Relaxed structures from a DFT study of Mo(CO)5 adsorbed on Si-terminated tetragonal MoSi2(112) precovered with 15.7 Si per nm²

They can include metastable forms and reference structures, such as a clean host or a free molecule. Learned potentials proposed many of the starting structures, and made any amorphous part.

A slab (C5Mo33O5Si106), relaxed in rev-vdW-DF2 with the first 64 atoms held:
149
Lattice="12.8556 0 0 -0.0108 12.8556 0 0 0 30" pbc="T T F"
Si 0.033 0.033 6
Si 6.461 0.033 6
Si 3.244 3.247 6
Si 9.672 3.247 6
Si 0.028 6.461 6
Si 6.456 6.461 6
Si 3.239 9.675 6
Si 9.667 9.675 6
Si 4.03 0.817 6.673
Si 10.458 0.817 6.673
Si 0.814 4.031 6.673
Si 7.242 4.031 6.673
Si 4.025 7.245 6.673
Si 10.453 7.245 6.673
Si 0.808 10.459 6.673
Si 7.236 10.459 6.673
Mo 1.63 1.631 7.321
Mo 8.058 1.631 7.321
Mo 4.841 4.845 7.321
Mo 11.269 4.845 7.321
Mo 1.624 8.059 7.321
Mo 8.052 8.059 7.321
Mo 4.836 11.273 7.321
Mo 11.263 11.273 7.321
Si 5.657 2.445 7.968
Si 12.085 2.445 7.968
Si 2.44 5.659 7.968
Si 8.868 5.659 7.968
Si 5.652 8.873 7.968
Si 12.079 8.873 7.968
Si 2.435 12.087 7.968
Si 8.863 12.087 7.968
Si 0.015 0.015 8.641
Si 6.443 0.015 8.641
Si 3.226 3.229 8.641
Si 9.654 3.229 8.641
Si 0.01 6.443 8.641
Si 6.438 6.443 8.641
Si 3.221 9.657 8.641
Si 9.649 9.657 8.641
Mo 4.042 0.829 9.289
Mo 10.47 0.829 9.289
Mo 0.826 4.043 9.289
Mo 7.253 4.043 9.289
Mo 4.037 7.257 9.289
Mo 10.465 7.257 9.289
Mo 0.82 10.471 9.289
Mo 7.248 10.471 9.289
Si 1.642 1.643 9.937
Si 8.069 1.643 9.937
Si 4.853 4.857 9.937
Si 11.281 4.857 9.937
Si 1.636 8.071 9.937
Si 8.064 8.071 9.937
Si 4.847 11.285 9.937
Si 11.275 11.285 9.937
Si 5.639 2.427 10.609
Si 12.066 2.427 10.609
Si 2.422 5.641 10.609
Si 8.85 5.641 10.609
Si 5.633 8.855 10.609
Si 12.061 8.855 10.609
Si 2.417 12.069 10.609
Si 8.845 12.069 10.609
Mo 6.466 6.45 11.207
Mo 0.045 0.021 11.29
Mo 6.434 0.019 11.293
Mo 3.238 3.235 11.274
Mo 9.663 3.238 11.293
Mo 0 6.458 11.316
Mo 3.227 9.669 11.299
Mo 9.658 9.673 11.322
Si 4.034 0.832 11.887
Si 10.454 0.835 11.925
Si 0.824 4.004 11.863
Si 7.265 4.062 11.867
Si 4.046 7.237 11.886
Si 10.472 7.267 11.91
Si 0.841 10.461 11.927
Si 7.247 10.452 11.873
Si 4.792 4.835 12.546
Si 1.634 8.021 12.54
Si 8.019 8.007 12.464
Si 8.019 1.618 12.558
Si 11.266 4.819 12.63
Si 4.842 11.209 12.616
Si 11.262 11.278 12.622
Si 1.672 1.652 12.65
Mo 2.364 5.609 13.146
Mo 5.65 2.451 13.217
Mo 5.664 8.771 13.193
Mo 8.743 12.08 13.248
Mo 12.085 2.374 13.262
Mo 8.891 5.68 13.286
Mo 12.096 8.893 13.314
Mo 2.464 12.06 13.375
Si 0.104 0.04 13.816
Si 9.548 3.238 13.812
Si 6.346 0.048 13.851
Si 12.814 6.533 13.926
Si 3.302 9.54 13.866
Si 3.159 3.34 14.027
Si 9.597 9.764 13.988
Si 6.608 4.899 14.226
Si 4.626 6.63 14.312
Si 0.638 4.248 14.412
Si 3.975 0.951 14.462
Si 7.085 10.419 14.484
Si 10.688 0.129 14.638
Si 10.344 7.353 14.576
Si 7.372 7.368 14.707
Si 0.457 10.639 14.817
Si 7.479 2.454 15.014
Si 1.435 8.324 15.073
Si 8.073 0.249 15.641
Si 10.926 2.572 15.731
Si 9.764 4.813 15.691
Si 2.318 6.147 15.692
Si 5.017 8.976 15.722
Si 0.457 2.342 15.787
Si 4.727 3.171 15.761
Si 3.463 10.99 15.814
Si 1.996 0.401 15.905
Si 10.962 9.914 15.963
Si 11.877 5.819 16.208
Si 5.673 12.302 16.214
Si 8.626 8.796 16.268
Si 5.951 5.119 16.508
Si 4.327 6.901 16.784
Si 4.127 1.145 16.946
Si 6.718 10.223 16.895
Si 11.078 12.121 16.87
Si 7.94 3.873 16.953
Si 0.89 4.548 16.971
Si 10.661 7.795 17.038
Si 0.516 11.732 16.978
Si 1.785 9.755 17.108
Si 9.641 1.145 17.174
Mo 8.679 2.574 19.303
C 10.726 2.388 19.43
C 6.64 2.855 19.4
C 8.96 4.613 19.427
C 8.314 0.559 19.523
O 11.867 2.309 19.582
O 5.516 3.047 19.565
O 9.104 5.741 19.618
O 8.076 12.306 19.743
C 8.687 2.618 21.31
O 8.694 2.649 22.462

A slab (C5Mo33O5Si106), relaxed in rev-vdW-DF2 with the first 64 atoms held:
149
Lattice="12.8556 0 0 -0.0108 12.8556 0 0 0 30" pbc="T T F"
Si 0.033 0.033 6
Si 6.461 0.033 6
Si 3.244 3.247 6
Si 9.672 3.247 6
Si 0.028 6.461 6
Si 6.456 6.461 6
Si 3.239 9.675 6
Si 9.667 9.675 6
Si 4.03 0.817 6.673
Si 10.458 0.817 6.673
Si 0.814 4.031 6.673
Si 7.242 4.031 6.673
Si 4.025 7.245 6.673
Si 10.453 7.245 6.673
Si 0.808 10.459 6.673
Si 7.236 10.459 6.673
Mo 1.63 1.631 7.321
Mo 8.058 1.631 7.321
Mo 4.841 4.845 7.321
Mo 11.269 4.845 7.321
Mo 1.624 8.059 7.321
Mo 8.052 8.059 7.321
Mo 4.836 11.273 7.321
Mo 11.263 11.273 7.321
Si 5.657 2.445 7.968
Si 12.085 2.445 7.968
Si 2.44 5.659 7.968
Si 8.868 5.659 7.968
Si 5.652 8.873 7.968
Si 12.079 8.873 7.968
Si 2.435 12.087 7.968
Si 8.863 12.087 7.968
Si 0.015 0.015 8.641
Si 6.443 0.015 8.641
Si 3.226 3.229 8.641
Si 9.654 3.229 8.641
Si 0.01 6.443 8.641
Si 6.438 6.443 8.641
Si 3.221 9.657 8.641
Si 9.649 9.657 8.641
Mo 4.042 0.829 9.289
Mo 10.47 0.829 9.289
Mo 0.826 4.043 9.289
Mo 7.253 4.043 9.289
Mo 4.037 7.257 9.289
Mo 10.465 7.257 9.289
Mo 0.82 10.471 9.289
Mo 7.248 10.471 9.289
Si 1.642 1.643 9.937
Si 8.069 1.643 9.937
Si 4.853 4.857 9.937
Si 11.281 4.857 9.937
Si 1.636 8.071 9.937
Si 8.064 8.071 9.937
Si 4.847 11.285 9.937
Si 11.275 11.285 9.937
Si 5.639 2.427 10.609
Si 12.066 2.427 10.609
Si 2.422 5.641 10.609
Si 8.85 5.641 10.609
Si 5.633 8.855 10.609
Si 12.061 8.855 10.609
Si 2.417 12.069 10.609
Si 8.845 12.069 10.609
Mo 6.454 6.439 11.236
Mo 0.049 0.028 11.29
Mo 6.435 0.02 11.289
Mo 3.234 3.237 11.282
Mo 9.671 3.24 11.28
Mo 0.001 6.448 11.299
Mo 3.222 9.67 11.312
Mo 9.657 9.675 11.323
Si 7.29 4.031 11.818
Si 4.037 0.831 11.9
Si 10.456 0.835 11.919
Si 0.817 4.004 11.863
Si 4.045 7.251 11.875
Si 10.47 7.273 11.903
Si 7.248 10.45 11.877
Si 0.84 10.476 11.933
Si 4.76 4.85 12.521
Si 1.617 8.014 12.516
Si 8.007 7.999 12.524
Si 8.032 1.629 12.575
Si 11.265 4.811 12.627
Si 4.85 11.223 12.624
Si 11.257 11.293 12.626
Si 1.664 1.651 12.657
Mo 5.662 2.467 13.193
Mo 2.375 5.619 13.159
Mo 8.891 5.679 13.248
Mo 5.653 8.754 13.207
Mo 8.751 12.09 13.233
Mo 12.066 2.369 13.285
Mo 12.112 8.886 13.313
Mo 2.502 12.089 13.413
Si 0.082 0.036 13.842
Si 9.558 3.251 13.826
Si 6.382 0.059 13.862
Si 12.795 6.517 13.894
Si 3.285 9.557 13.874
Si 3.143 3.321 13.991
Si 9.585 9.768 13.971
Si 6.659 4.785 14.08
Si 4.493 6.702 14.348
Si 0.634 4.247 14.417
Si 4.049 0.963 14.502
Si 7.103 10.422 14.475
Si 10.368 7.313 14.559
Si 10.622 0.189 14.679
Si 7.26 7.222 14.806
Si 0.429 10.698 14.784
Si 1.388 8.358 15.05
Si 7.449 2.508 15.067
Si 8.099 0.317 15.667
Si 4.815 3.263 15.685
Si 9.618 4.791 15.724
Si 2.217 6.199 15.705
Si 5.005 9.055 15.715
Si 3.548 11.126 15.738
Si 0.394 2.364 15.802
Si 10.842 2.538 15.809
Si 2.009 0.496 15.931
Si 11.037 9.866 15.867
Si 11.759 5.8 16.185
Si 8.627 8.757 16.154
Si 5.718 12.356 16.244
Si 5.94 5.549 16.279
Si 4.168 7.061 16.849
Si 11.051 12.055 16.794
Si 1.826 9.918 16.892
Si 6.776 10.237 16.884
Si 4.18 1.246 16.959
Si 7.67 4.008 17.001
Si 0.802 4.589 16.977
Si 10.645 7.815 17.028
Si 0.498 11.892 17.045
Si 9.624 1.046 17.367
C 3.21 10.921 19.338
C 1.319 8.626 19.408
Mo 1.17 10.688 19.368
O 4.354 11.033 19.409
O 1.365 7.479 19.491
C 11.997 10.426 19.613
C 0.942 12.726 19.566
O 0.813 0.994 19.794
O 10.883 10.267 19.857
C 1.331 10.664 21.38
O 1.433 10.664 22.527

A slab (C5Mo33O5Si106), relaxed in rev-vdW-DF2 with the first 64 atoms held:
149
Lattice="12.8556 0 0 -0.0108 12.8556 0 0 0 30" pbc="T T F"
Si 0.033 0.033 6
Si 6.461 0.033 6
Si 3.244 3.247 6
Si 9.672 3.247 6
Si 0.028 6.461 6
Si 6.456 6.461 6
Si 3.239 9.675 6
Si 9.667 9.675 6
Si 4.03 0.817 6.673
Si 10.458 0.817 6.673
Si 0.814 4.031 6.673
Si 7.242 4.031 6.673
Si 4.025 7.245 6.673
Si 10.453 7.245 6.673
Si 0.808 10.459 6.673
Si 7.236 10.459 6.673
Mo 1.63 1.631 7.321
Mo 8.058 1.631 7.321
Mo 4.841 4.845 7.321
Mo 11.269 4.845 7.321
Mo 1.624 8.059 7.321
Mo 8.052 8.059 7.321
Mo 4.836 11.273 7.321
Mo 11.263 11.273 7.321
Si 5.657 2.445 7.968
Si 12.085 2.445 7.968
Si 2.44 5.659 7.968
Si 8.868 5.659 7.968
Si 5.652 8.873 7.968
Si 12.079 8.873 7.968
Si 2.435 12.087 7.968
Si 8.863 12.087 7.968
Si 0.015 0.015 8.641
Si 6.443 0.015 8.641
Si 3.226 3.229 8.641
Si 9.654 3.229 8.641
Si 0.01 6.443 8.641
Si 6.438 6.443 8.641
Si 3.221 9.657 8.641
Si 9.649 9.657 8.641
Mo 4.042 0.829 9.289
Mo 10.47 0.829 9.289
Mo 0.826 4.043 9.289
Mo 7.253 4.043 9.289
Mo 4.037 7.257 9.289
Mo 10.465 7.257 9.289
Mo 0.82 10.471 9.289
Mo 7.248 10.471 9.289
Si 1.642 1.643 9.937
Si 8.069 1.643 9.937
Si 4.853 4.857 9.937
Si 11.281 4.857 9.937
Si 1.636 8.071 9.937
Si 8.064 8.071 9.937
Si 4.847 11.285 9.937
Si 11.275 11.285 9.937
Si 5.639 2.427 10.609
Si 12.066 2.427 10.609
Si 2.422 5.641 10.609
Si 8.85 5.641 10.609
Si 5.633 8.855 10.609
Si 12.061 8.855 10.609
Si 2.417 12.069 10.609
Si 8.845 12.069 10.609
Mo 6.456 6.438 11.235
Mo 0.048 0.028 11.281
Mo 6.431 0.019 11.287
Mo 3.232 3.236 11.276
Mo 9.673 3.239 11.286
Mo 0.006 6.46 11.283
Mo 3.221 9.675 11.298
Mo 9.657 9.665 11.366
Si 7.297 4.03 11.818
Si 4.031 0.833 11.89
Si 10.453 0.833 11.924
Si 0.82 4.003 11.857
Si 4.043 7.251 11.868
Si 10.468 7.276 11.925
Si 7.245 10.444 11.88
Si 0.832 10.473 11.931
Si 4.763 4.848 12.514
Si 1.627 8.027 12.539
Si 8.002 7.985 12.544
Si 8.031 1.626 12.57
Si 1.657 1.659 12.65
Si 11.275 4.819 12.648
Si 4.842 11.222 12.616
Si 11.27 11.291 12.633
Mo 2.397 5.617 13.138
Mo 5.656 2.461 13.183
Mo 5.636 8.755 13.2
Mo 8.739 12.087 13.231
Mo 12.062 2.372 13.274
Mo 8.894 5.667 13.266
Mo 12.129 8.9 13.362
Mo 2.477 12.088 13.377
Si 0.088 0.053 13.82
Si 9.563 3.251 13.843
Si -0.003 6.507 13.831
Si 6.371 0.076 13.859
Si 3.286 9.571 13.864
Si 3.119 3.331 13.981
Si 9.556 9.79 14.011
Si 6.653 4.767 14.071
Si 4.48 6.705 14.338
Si 0.575 4.286 14.394
Si 4.009 0.976 14.483
Si 7.04 10.455 14.466
Si 10.64 0.15 14.661
Si 10.586 7.043 14.657
Si 7.23 7.211 14.786
Si 0.526 10.698 14.78
Si 7.437 2.487 15.053
Si 1.387 8.393 15.083
Si 8.09 0.298 15.664
Si 4.802 3.26 15.66
Si 2.193 6.218 15.672
Si 4.964 9.037 15.714
Si 0.358 2.383 15.782
Si 10.808 2.535 15.836
Si 9.508 4.757 15.796
Si 11.111 9.978 15.799
Si 3.469 11.079 15.783
Si 1.98 0.511 15.912
Si 8.499 8.813 16.066
Si 5.651 12.354 16.201
Si 5.902 5.549 16.253
Si 11.509 5.776 16.673
Si 4.137 7.044 16.849
Si 11.048 12.1 16.83
Si 4.153 1.261 16.945
Si 0.757 4.609 16.876
Si 10.541 8.016 16.906
Si 6.695 10.249 16.892
Si 0.49 11.813 16.937
Si 7.554 3.951 17.012
Si 1.775 9.86 17.066
Si 9.572 1.047 17.393
O 7.633 6.87 19.142
C 8.784 6.836 19.152
Mo 10.837 6.876 19.233
C 10.907 4.811 19.271
C 0.034 7.008 19.344
O 10.945 3.671 19.431
O 1.174 7.102 19.469
C 10.773 8.899 19.573
O 10.738 10.019 19.842
C 10.753 6.715 21.24
O 10.697 6.645 22.389
